Relaxed crystal structures

Ca5Mn4FeO10 (C2/m), relaxed in r2SCAN+U:
{"group": "C2/m", "cell": {"a": 14.179, "b": 3.269, "c": 10.798, "beta": 103.24}, "sites": [["Fe", "2a", 0, 0, 0], ["Mn", "4i", 0.201, 0, 0.5997], ["Mn", "4i", 0.3974, 0, 0.2004], ["Ca", "2d", 0, 0.5, 0.5], ["Ca", "4i", 0.6977, 0, 0.098], ["Ca", "4i", 0.9021, 0, 0.7028], ["O", "4i", 0.0549, 0, 0.6545], ["O", "4i", 0.2522, 0, 0.2546], ["O", "4i", 0.4581, 0, 0.8605], ["O", "4i", 0.6534, 0, 0.4527], ["O", "4i", 0.8537, 0, 0.0568]]}

Sr3Ca3Mn5TiO18 (P3), relaxed in r2SCAN+U:
{"group": "P3", "cell": {"a": 5.363, "c": 13.024}, "sites": [["Ti", "1a", 0, 0, -0.0008], ["Mn", "1b", "1/3", "2/3", 0.1684], ["Mn", "1c", "2/3", "1/3", 0.3342], ["Mn", "1a", 0, 0, 0.4999], ["Mn", "1b", "1/3", "2/3", 0.666], ["Mn", "1c", "2/3", "1/3", 0.8315], ["Ca", "1c", "2/3", "1/3", 0.09], ["Sr", "1a", 0, 0, 0.2533], ["Ca", "1b", "1/3", "2/3", 0.4178], ["Sr", "1c", "2/3", "1/3", 0.5826], ["Ca", "1a", 0, 0, 0.7432], ["Sr", "1b", "1/3", "2/3", 0.9139], ["O", "3d", 0.122, 0.3397, 0.0854], ["O", "3d", 0.5382, 0.0022, 0.2513], ["O", "3d", 0.7785, 0.667, 0.4173], ["O", "3d", 0.204, 0.3326, 0.5829], ["O", "3d", 0.4448, -0.0018, 0.7485], ["O", "3d", 0.8621, 0.6606, 0.9144]]}

Ca6Mn5TiO18 (P21/c), relaxed in r2SCAN+U:
{"group": "P2_1/n", "cell": {"a": 15.808, "b": 5.307, "c": 7.473, "beta": 89.97}, "sites": [["Ti", "2a", 0, 0, 0], ["Mn", "2d", 0, 0, 0.5], ["Mn", "4e", 0.333, -0.0003, -0.001], ["Mn", "4e", 0.332, 0.0011, 0.4984], ["Ca", "4e", 0.1647, 0.0384, 0.2518], ["Ca", "4e", 0.4973, 0.0353, 0.2464], ["Ca", "4e", 0.8307, 0.0393, 0.251], ["O", "4e", 0.1907, 0.4855, 0.2506], ["O", "4e", 0.522, 0.4892, 0.2462], ["O", "4e", 0.8573, 0.4855, 0.2496], ["O", "4e", 0.0732, 0.2911, 0.0347], ["O", "4e", 0.4041, 0.2863, 0.0375], ["O", "4e", 0.736, 0.2877, 0.0368], ["O", "4e", 0.0706, 0.2872, 0.464], ["O", "4e", 0.402, 0.2827, 0.4649], ["O", "4e", 0.7379, 0.2886, 0.4627]]}

Sr3Ca3Mn5TiO18 (I-4), relaxed in r2SCAN+U:
{"group": "I-4", "cell": {"a": 5.32, "c": 22.906}, "sites": [["Ti", "2a", 0, 0, 0], ["Mn", "2b", 0, 0, 0.5], ["Mn", "4e", 0, 0, 0.1674], ["Mn", "4e", 0, 0, 0.333], ["Ca", "2c", 0, 0.5, 0.25], ["Ca", "4f", 0, 0.5, 0.0868], ["Sr", "2d", 0, 0.5, 0.75], ["Sr", "4f", 0, 0.5, 0.5835], ["O", "4e", 0, 0, 0.0856], ["O", "4e", 0, 0, 0.2507], ["O", "4e", 0, 0, 0.4164], ["O", "8g", 0.2944, 0.2122, -0.003], ["O", "8g", 0.2106, 0.2893, 0.1672], ["O", "8g", 0.7195, 0.2194, 0.1669]]}

NaCa2Mn2V3O12 (I41/acd), relaxed in r2SCAN+U:
{"group": "I4_1/acd", "origin": 2, "cell": {"a": 12.524, "c": 12.532}, "sites": [["Na", "8b", 0, 0.25, 0.125], ["Ca", "16e", 0.1214, 0, 0.25], ["Mn", "16c", 0, 0, 0], ["V", "8a", 0, 0.25, 0.375], ["V", "16e", 0.3726, 0, 0.25], ["O", "32g", -0.0409, 0.0507, 0.1576], ["O", "32g", 0.1576, -0.0346, 0.0539], ["O", "32g", 0.0573, 0.1571, -0.0412]]}

Sr2Ca4Mn5TiO18 (P-3), relaxed in r2SCAN+U:
{"group": "P-3", "cell": {"a": 5.35, "c": 12.932}, "sites": [["Ti", "1a", 0, 0, 0], ["Mn", "2d", "1/3", "2/3", 0.1718], ["Mn", "2d", "2/3", "1/3", 0.337], ["Mn", "1b", 0, 0, 0.5], ["Sr", "2d", "2/3", "1/3", 0.0881], ["Ca", "2c", 0, 0, 0.2572], ["Ca", "2d", "1/3", "2/3", 0.4174], ["O", "6g", 0.1389, 0.338, 0.0878], ["O", "6g", 0.5589, -0.0003, 0.2554], ["O", "6g", 0.7702, 0.6676, 0.4182]]}
